Relaxed structures: amorphous Ga15Sb13Te72

A learned potential made each cell by melting and quenching, and DFT then relaxed it at 0 K.

A cell of the glass, with its volume free (Ga15Sb13Te72), relaxed in r2SCAN+rVV10:
100
Lattice="15.1441 0 0 0 15.1441 0 0 0 15.1441" pbc="T T T"
Te 2.896 13.535 0.058
Te 11.333 13.121 0.153
Ga 10.935 10.539 0.357
Te 13.551 9.752 0.648
Te 6.767 9.42 0.658
Te 0.656 2.234 0.947
Te 0.17 5.999 0.926
Te 11.366 1.693 1.086
Te 7.559 12.075 1.232
Te 4.849 2.326 1.281
Ga 2.715 0.663 1.389
Ga 13.022 7.164 1.363
Te 7.265 0.498 1.822
Sb 1.521 8.237 2.018
Te 4.02 6.929 2.136
Ga 13.752 1.09 2.183
Te 14.855 13.738 2.183
Te 9.218 4.029 2.443
Te 9.923 9.281 2.359
Te 9.962 14.209 2.543
Sb 5.294 13.511 2.719
Te 7.292 5.945 2.915
Ga 5.242 9.131 2.883
Te 12.966 12.074 3.355
Te 3.554 11.066 3.642
Ga 8.097 2.099 3.803
Ga 4.114 2.406 3.818
Te 11.982 6.824 3.824
Sb 8.738 11.452 3.836
Te 2.99 15.132 3.96
Te 1.928 3.851 4.171
Te 12.886 4.135 4.298
Te 1.123 7.671 4.74
Te 13.473 1.108 4.798
Te 7.014 9.246 4.847
Sb 13.688 8.633 5.288
Te 6.578 13.476 5.282
Te 9.783 0.993 5.416
Ga 6.805 5.225 5.362
Te 6.129 2.651 5.499
Te 14.605 12.103 5.759
Ga 10.934 3.323 5.927
Sb 0.916 1.544 6.002
Te 4.738 6.711 6.02
Sb 5.002 11.223 6.125
Te 10.714 10.111 6.155
Te 9.164 5.348 6.699
Sb 2.373 5.017 6.776
Ga 12.53 11.645 7.293
Te 3.204 13.555 7.358
Te 14.867 3.703 7.516
Te 13.46 6.973 7.532
Te 3.451 2.593 7.862
Te 2.081 9.578 8.028
Te 11.458 13.91 8.078
Te 12.051 2.945 8.303
Te 14.798 0.029 8.471
Te 6.003 7.902 8.53
Te 9.266 10.25 8.505
Sb 0.855 12.389 8.653
Te 8.903 12.977 8.699
Ga 8.672 4.23 9.047
Te 6.345 0.661 9.257
Te 9.565 1.765 9.288
Sb 15.024 8.304 9.467
Te 13.374 10.698 9.595
Sb 1.137 2.204 9.702
Ga 4.495 14.025 9.657
Te 6.187 4.562 9.905
Te 2.36 6.12 9.996
Sb 3.793 8.661 10.134
Te 5.429 11.623 10.102
Te 10.078 5.384 11.08
Te 7.319 8.474 11.054
Ga 6.05 2.292 11.291
Te 2.754 15.123 11.287
Te 12.953 14.592 11.423
Te 1.582 12.363 11.51
Te 13.758 3.039 11.567
Ga 7.492 6.007 11.727
Te 13.854 5.82 11.762
Sb 10.577 2.7 11.98
Te 8.681 11.538 12.208
Te 11.879 12.322 12.426
Te 1.279 9.663 12.52
Te 3.756 2.567 12.567
Te 1.341 6.036 12.629
Ga 5.999 11.667 12.676
Te 8.487 14.574 13.02
Te 13.748 9.192 13.05
Te 7.884 2.278 13.286
Te 10.062 9.335 13.335
Te 5.78 14.167 13.527
Te 14.556 0.5 13.609
Te 4.227 5.203 13.762
Te 6.939 5.419 14.201
Te 4.567 10.021 14.172
Te 12.174 3.878 14.537
Sb 0.164 13.057 14.529
Te 10.952 6.342 15.129

A cell of the glass, with its volume free (Ga15Sb13Te72), relaxed in r2SCAN+rVV10:
100
Lattice="15.1119 0 0 0 15.1119 0 0 0 15.1119" pbc="T T T"
Te 1.999 6.386 0.331
Te 1.697 0.037 0.462
Te 6.663 4.41 0.684
Sb 4.227 13.592 0.826
Te 7.213 12.708 0.925
Ga 3.033 2.213 1.224
Te 14.009 2.194 1.292
Te 13.251 5.227 1.479
Te 5.467 9.135 1.462
Te 5.419 1.068 1.641
Te 13.179 8.102 1.711
Te 11.345 14.031 1.9
Te 9.83 2.598 2.388
Te 9.206 6.789 2.43
Te 14.151 13.253 2.456
Ga 12.053 1.269 2.791
Ga 2.719 5.987 2.808
Te 10.124 10.699 2.829
Ga 10.964 4.885 2.916
Te 5.23 7.047 3.278
Te 1.794 14.046 3.293
Sb 6.901 11.247 3.379
Te 2.447 3.439 3.484
Sb 11.316 8.338 3.972
Te 0.8 7.267 4.139
Te 2.27 9.839 4.063
Ga 10.38 13.028 4.129
Sb 7.629 1.392 4.4
Te 4.28 12.123 4.389
Sb 14.173 4.163 4.559
Te 6.841 4.391 4.769
Ga 13.83 12.608 4.998
Te 7.965 13.526 5.001
Te 13.221 1.482 5.139
Ga 4.199 8.571 5.275
Te 11.747 5.303 5.396
Te 13.581 10.004 5.451
Te 4.88 0.764 5.584
Te 8.636 8.041 5.931
Sb 4.328 3.697 5.978
Te 1.136 13.069 6.091
Te 11.822 13.723 6.182
Te 5.575 10.511 6.387
Ga 1.289 6.547 6.654
Te 8.976 1.671 6.906
Sb 1.286 0.67 7.062
Te 0.383 4.166 7.094
Te 3.891 6.66 7.055
Ga 7.93 4.057 7.187
Te 9.578 10.262 7.319
Ga 12.217 9.948 7.67
Te 9.391 6.111 7.976
Sb 5.95 0.76 8.188
Te 0.527 8.275 8.451
Te 5.719 3.57 8.676
Te 12.97 7.631 8.735
Te 14.169 0.735 8.849
Te 6.366 8.341 9.003
Te 3.21 0.218 9.19
Te 0.304 11.803 9.241
Te 7.176 12.526 9.229
Te 11.673 4.28 9.359
Te 9.703 13.68 9.391
Te 12.657 11.834 9.499
Te 3.841 11.821 9.69
Te 10.61 1.836 10.096
Te 3.954 9.068 10.248
Sb 8.355 9.984 10.22
Te 0.735 3.631 10.511
Sb 0.495 14.447 10.887
Te 4.69 5.638 11.445
Te 1.778 6.007 11.422
Te 7.959 4.689 11.591
Ga 12.006 5.5 11.693
Te 10.235 7.569 11.662
Te 7.915 14.123 11.656
Sb 12.737 9.136 11.755
Te 0.736 10.231 11.856
Sb 2.665 12.479 12.2
Ga 9.518 2.732 12.31
Te 4.68 1.689 12.607
Te 6.603 9.922 12.68
Te 0.652 1.823 12.765
Te 14.017 6.81 12.762
Te 14.088 13.113 12.98
Te 5.149 14.124 13.137
Te 12.01 14.864 13.224
Te 10.105 11.693 13.334
Te 5.363 7.333 13.569
Te 11.431 3.892 13.712
Ga 13.277 1.933 13.886
Ga 7.648 5.853 13.9
Te 8.672 0.857 13.97
Te 2.742 3.951 14.374
Te 12.337 10.354 14.408
Te 3.608 10.809 14.368
Ga 6.433 2.178 14.517
Te 9.763 7.263 14.658
Te 0.997 10.059 14.832
Sb 8.345 10.145 14.985

A cell of the glass, with its volume free (Ga15Sb13Te72), relaxed in r2SCAN+rVV10:
100
Lattice="15.1314 0 0 0 15.1314 0 0 0 15.1314" pbc="T T T"
Te 12.586 13.051 0.015
Te 5.469 7.707 0.116
Te 7.032 12.125 0.059
Sb 1.677 14.095 0.261
Te 10.699 9.907 0.657
Ga 10.794 4.465 0.81
Te 0.268 2.487 0.897
Te 4.639 3.423 0.976
Ga 7.313 3.458 0.983
Te 8.568 5.772 1.001
Sb 8.938 14.263 1.202
Te 12.9 5.912 1.288
Ga 4.404 5.99 1.782
Te 14.732 9.838 1.812
Te 1.758 6.388 1.867
Ga 2.085 9.068 1.888
Te 14.814 13.689 2.298
Te 11.667 0.674 2.397
Te 3.673 12.489 2.767
Te 7.567 9.725 3.067
Te 10.612 3.09 3.182
Te 4.579 1.92 3.506
Te 7.669 2.775 3.6
Te 7.343 15.08 3.555
Te 11.66 8.526 3.689
Te 3.229 10.052 4.076
Te 10.658 12.303 4.12
Te 1.845 14.239 4.089
Te 2.322 3.511 4.185
Te 5.106 6.181 4.262
Ga 5.593 8.699 4.365
Ga 9.223 8.416 4.667
Ga 11.357 14.715 4.803
Te 9.048 5.779 4.854
Te 0.065 1.676 5.089
Sb 12.296 6.171 5.208
Te 0.123 6.434 5.242
Te 7.725 12.209 5.234
Te 14.665 10.675 5.62
Te 9.591 0.935 6.33
Sb 11.846 10.568 6.265
Te 4.174 15.044 6.293
Te 13.473 14.842 6.378
Te 5.22 11.651 6.655
Te 3.191 4.139 6.832
Te 6.139 8.994 7.066
Te 8.896 9.35 7.123
Te 7.899 5.049 7.248
Te 2.804 8.415 7.291
Te 0.917 12.389 7.359
Te 12.203 3.675 7.527
Sb 0.288 3.779 7.469
Te 8.483 13.812 7.51
Sb 14.847 7.929 7.689
Te 11.999 7.416 7.767
Ga 11.826 1.11 7.901
Ga 3.194 1.679 7.968
Te 11.737 12.23 8.521
Ga 9.947 4.326 8.759
Sb 5.402 14.186 8.997
Te 0.885 1.532 9.193
Sb 2.462 10.545 9.214
Ga 14.188 12.108 9.281
Te 4.9 5.265 9.439
Ga 2.909 6.903 9.444
Te 0.456 5.883 9.678
Te 5.17 1.807 9.763
Te 9.066 2.113 10.07
Te 15.06 9.869 10.342
Te 11.486 0.536 10.421
Te 8.342 11.618 10.441
Te 2.986 13.615 10.523
Te 10.32 5.956 10.811
Te 7.785 7.81 10.813
Te 5.795 9.978 10.894
Te 14.137 13.984 11.142
Te 3.247 8.55 11.486
Te 7.314 13.962 11.505
Sb 2.942 1.136 11.834
Te 12.025 10.251 11.978
Ga 9.271 3.916 12.065
Sb 5.135 6.004 12.225
Te 13.291 4.136 12.494
Te 6.794 3.767 12.895
Te 2.964 4.209 12.905
Ga 13.8 12.102 12.987
Sb 5.197 12.753 13.047
Te 8.64 8.225 13.414
Sb 9.42 11.061 13.384
Te 10.544 13.837 13.509
Te 1.334 11.935 13.648
Te 0.252 0.877 13.739
Te 11.117 2.846 13.791
Te 4.627 0.235 14.004
Sb 11.931 8.082 14.012
Te 1.348 6.272 14.167
Te 14.707 8.886 14.382
Te 8.248 1.381 14.776
Ga 14.431 4.551 14.767
Te 3.474 9.696 14.914

A cell of the glass, with its volume free (Ga15Sb13Te72), relaxed in r2SCAN+rVV10:
100
Lattice="15.2204 0 0 0 15.2204 0 0 0 15.2204" pbc="T T T"
Sb 9.378 4.428 0.008
Te 13.792 12.281 0.44
Te 2.064 5.546 0.647
Te 14.036 8.309 0.595
Sb 3.122 13.959 0.678
Te 10.657 6.791 0.996
Te 11.267 2.65 1.324
Te 13.521 14.832 1.316
Te 3.982 11.095 1.379
Te 1.356 9.496 1.631
Ga 9.057 10.258 1.883
Te 4.373 6.573 2.028
Te 7.736 12.621 1.967
Te 7.532 4.428 2.245
Te 5.241 0.159 2.441
Te 11.558 10.742 2.453
Ga 1.715 1.391 2.638
Ga 0.696 5.072 2.856
Te 1.441 14.035 2.964
Ga 8.981 6.587 3.078
Sb 10.381 13.908 3.134
Te 13.862 6.627 3.265
Te 7.584 8.717 3.32
Te 14.787 2.662 3.362
Te 3.91 2.571 3.565
Ga 8.699 2.986 4.156
Te 8.294 0.387 4.328
Te 11.214 3.638 4.382
Te 6.472 11.86 4.389
Sb 4.384 13.779 4.638
Te 2.415 4.98 4.861
Te 10.23 11.758 5.073
Te 12.19 0.076 5.328
Te 5.954 5.995 5.336
Te 10.255 6.067 5.276
Te 14.757 12.021 5.579
Ga 0.487 3.412 5.804
Ga 14.061 6.967 5.906
Ga 12.41 12.856 6.261
Te 7.307 3.73 6.36
Ga 9.832 0.314 6.494
Te 1.076 8.345 6.619
Sb 4.437 2.421 6.742
Te 6.687 8.249 6.719
Te 12.253 8.654 6.751
Te 5.715 15.134 6.822
Te 1.602 1.254 6.974
Te 13.852 4.635 7.071
Ga 14.348 10.036 7.276
Te 9.023 13.17 7.417
Te 2.929 11.681 7.975
Te 9.63 2.266 8.179
Sb 0.645 13.313 8.256
Te 3.336 5.798 8.55
Ga 5.592 7.224 8.831
Te 11.628 12.442 8.758
Te 13.45 1.172 9.005
Ga 1.183 7.387 9.082
Te 9.645 8.812 9.402
Te 7.47 10.574 9.524
Te 4.947 13.198 9.495
Ga 2.225 1.602 9.603
Te 14.365 11.301 9.644
Te 4.828 2.076 9.688
Te 7.208 5.33 9.731
Te 10.956 0.493 10.048
Te 14.15 6.537 10.157
Te 2.188 9.25 10.636
Te 7.465 14.678 10.608
Te 5.521 9.026 10.78
Te 1.218 3.606 10.873
Te 1.564 14.608 10.895
Sb 3.902 4.561 11.056
Ga 14.373 0.387 11.347
Sb 11.853 8.794 11.399
Sb 8.132 7.226 11.594
Sb 8.619 12.554 11.92
Te 10.74 2.666 12.052
Te 7.95 2.676 12.222
Te 10.895 6.283 12.173
Te 4.335 12.541 12.183
Te 12.595 13.916 12.311
Ga 15.143 6.961 12.514
Te 2.556 7.186 12.508
Te 14.024 2.444 12.985
Te 14.52 9.46 13.208
Te 5.149 0.641 13.464
Te 6.529 11.454 13.512
Te 10.906 10.443 13.684
Te 6.69 5.642 13.791
Te 0.872 12.835 14.093
Sb 12.056 0.815 14.32
Sb 2.232 10.294 14.358
Te 9.296 14.215 14.419
Te 4.012 2.971 14.635
Te 14.184 5.679 14.644
Sb 7.627 1.247 14.678
Te 8.923 8.908 14.717
Te 5.489 7.849 15.115
Te 1.74 1.467 15.187

A cell of the glass, with its volume free (Ga15Sb13Te72), relaxed in r2SCAN+rVV10:
100
Lattice="15.1024 0 0 0 15.1024 0 0 0 15.1024" pbc="T T T"
Te 14.855 1.399 0.01
Te 10.702 6.27 0.009
Ga 3.07 7.468 0.208
Ga 11.168 10.153 0.248
Te 3.593 2.761 0.29
Te 3.292 12.736 0.905
Te 14.934 12.685 0.922
Te 6.193 12.386 1.005
Te 10.849 12.434 1.405
Ga 4.953 4.668 1.481
Te 0.075 5.335 1.615
Ga 8.506 5.992 1.604
Te 12.111 8.132 1.571
Sb 5.483 0.977 1.656
Sb 12.616 4.246 2.278
Sb 1.211 2.818 2.42
Te 8.955 3.557 2.436
Te 3.54 6.496 2.563
Te 14.27 14.948 2.612
Te 14.773 10.602 2.857
Te 10.623 0.364 3.113
Te 7.846 7.896 3.221
Te 6.252 3.234 3.381
Te 4.155 10.183 3.693
Te 7.958 14.927 3.67
Te 6.44 11.906 3.888
Sb 2.485 12.526 3.945
Te 13.835 2.561 4.15
Te 10.604 11.293 4.207
Te 0.901 8.213 4.431
Te 3.22 3.248 4.711
Te 11.719 6.583 4.921
Ga 11.154 13.714 4.99
Te 4.587 14.149 4.979
Ga 9.147 6.911 5.246
Ga 14.425 11.521 5.318
Te 13.759 14.082 5.417
Te 10.01 3.108 5.643
Te 2.344 0.828 5.698
Te 0.33 5.889 5.896
Ga 8.381 0.981 6.022
Te 5.313 6.84 6.221
Te 12.428 10.189 6.228
Te 7.843 4.868 6.26
Sb 3.007 9.241 6.348
Te 1.589 11.769 6.683
Te 9.084 8.761 7.248
Te 9.94 14.371 7.258
Te 6.225 1.609 7.351
Sb 12.755 6.14 7.494
Te 7.596 12.438 7.491
Te 3.759 5.335 8
Ga 6.534 8.409 8.078
Te 5.245 10.648 8.193
Te 1.268 7.316 8.315
Te 0.005 2.826 8.367
Te 10.839 3.156 8.412
Te 13.806 8.691 8.492
Sb 12.831 1.093 8.643
Ga 6.548 14.499 8.721
Te 10.144 6.803 8.918
Te 2.413 0.914 9.024
Te 14.232 13.158 9.119
Te 11.571 12.158 9.721
Sb 7.846 2.982 9.938
Te 4.277 13.911 9.893
Te 6.917 6.931 10.216
Te 0.495 10.985 10.169
Te 8.293 0.198 10.637
Te 14.464 4.718 10.554
Sb 4.299 6.178 10.702
Te 2.704 8.694 10.71
Te 9.081 10.61 10.657
Sb 11.194 8.785 11.265
Te 12.217 1.213 11.385
Te 5.414 3.188 11.559
Te 1.673 1.59 11.693
Sb 5.733 0.034 12.246
Te 9.532 3.926 12.206
Ga 12.084 12.639 12.239
Te 14.061 14.382 12.256
Te 13.77 6.878 12.527
Te 1.656 12.405 12.462
Ga 1.183 7.709 12.653
Te 6.042 12.323 12.898
Sb 9.175 7.463 12.951
Ga 8.568 11.659 13.012
Te 12.777 10.333 13.287
Ga 7.266 3.534 13.453
Sb 14.786 4.361 13.486
Te 2.442 5.504 13.477
Te 2.8 15.008 13.573
Te 10.165 13.603 13.792
Te 4.762 9.028 14.067
Ga 2.81 10.743 14.276
Te 7.453 1.2 14.743
Te 8.641 9.634 14.746
Te 6.599 5.722 14.819
Te 12.346 2.573 15.042
Te 0.916 9.014 14.995

A cell of the glass, with its volume free (Ga15Sb13Te72), relaxed in r2SCAN+rVV10:
100
Lattice="15.1419 0 0 0 15.1419 0 0 0 15.1419" pbc="T T T"
Te 5.838 0.149 0.065
Sb 12.847 2.22 0.106
Te 1.671 0.455 0.389
Ga 3.911 1.857 0.389
Te 7.464 8.635 0.368
Sb 12.738 8.589 0.422
Te 0.332 3.084 0.902
Te 4.913 5.625 0.866
Te 2.801 12.869 0.883
Te 2.592 7.226 1.054
Te 10.839 10.872 1.175
Te 13.409 14.802 1.369
Te 3.965 9.521 1.66
Te 15.002 9.537 1.791
Sb 10.648 13.707 2.089
Te 9.273 1.437 2.176
Te 4.175 3.479 2.442
Te 10.346 6.369 2.378
Sb 6.662 0.311 2.706
Te 7.597 12.76 2.676
Sb 14.914 1.915 3.477
Te 8.243 4.978 3.468
Ga 2.365 13.232 3.47
Te 12.236 3.097 3.671
Te 14.862 12.7 3.846
Te 2.682 0.694 3.919
Sb 10.864 9.164 4.095
Te 1 4.528 4.223
Te 7.926 9.207 4.223
Te 4.461 6.702 4.866
Te 1.646 8.998 4.934
Ga 7.052 6.753 4.961
Te 11.13 11.93 5.045
Te 4.255 12.266 4.955
Sb 14.253 10.058 5.212
Ga 8.578 12.61 5.17
Te 11.843 0.79 5.291
Te 9.006 1.877 5.373
Te 14.001 5.688 5.566
Te 14.356 14.625 5.839
Te 5.431 3.045 6.006
Ga 2.679 0.284 6.525
Te 7.452 10.665 6.563
Te 8.248 14.709 6.685
Sb 2.692 4.504 6.805
Te 10.214 5.743 6.758
Te 11.352 8.264 6.84
Te 2.541 12.836 7.07
Ga 1.886 8.249 7.386
Te 4.542 8.18 7.461
Te 7.572 6.636 7.597
Te 5.073 0.826 7.687
Te 1.317 2.12 7.929
Te 0.342 6.104 7.925
Te 14.018 10.669 7.909
Ga 6.433 4.271 8.164
Sb 11.194 14.388 8.684
Te 12.38 3.206 8.914
Te 8.287 2.818 9.291
Te 6.569 12.991 9.326
Te 1.241 9.866 9.355
Te 13.946 14.65 9.42
Ga 3.571 2.158 9.514
Te 4.212 4.711 9.544
Te 10.839 11.737 9.69
Sb 10.686 5.31 9.77
Te 12.712 7.312 10.197
Te 2.538 13.314 10.244
Te 4.212 9.273 10.31
Ga 4.699 11.792 10.705
Ga 8.434 11.884 10.784
Te 7.732 9.372 10.875
Te 10.159 0.264 11.1
Te 1.5 6.78 11.101
Te 6.631 1.722 11.225
Ga 11.938 2.167 11.26
Te 13.582 12.679 11.396
Te 0.283 4.258 11.529
Te 3.222 1.055 11.871
Te 6.714 6.173 11.899
Ga 13.252 5.632 12.111
Te 10.128 8.985 12.261
Te 0.8 13.697 12.523
Te 14.049 1.559 12.697
Te 11.036 4.297 12.662
Ga 6.253 3.78 12.786
Ga 0.295 8.17 12.951
Te 13.312 9.871 13.088
Te 2.019 10.117 13.216
Te 5.217 11.96 13.341
Te 3.651 3.461 13.411
Te 8.19 12.656 13.463
Sb 8.667 6.424 13.934
Sb 4.86 9.201 14.106
Ga 9.175 10.313 14.341
Te 10.816 13.961 14.315
Te 9.508 1.39 14.492
Te 14.338 6.328 14.491
Sb 0.338 11.659 14.912
Te 7.602 3.909 15.037
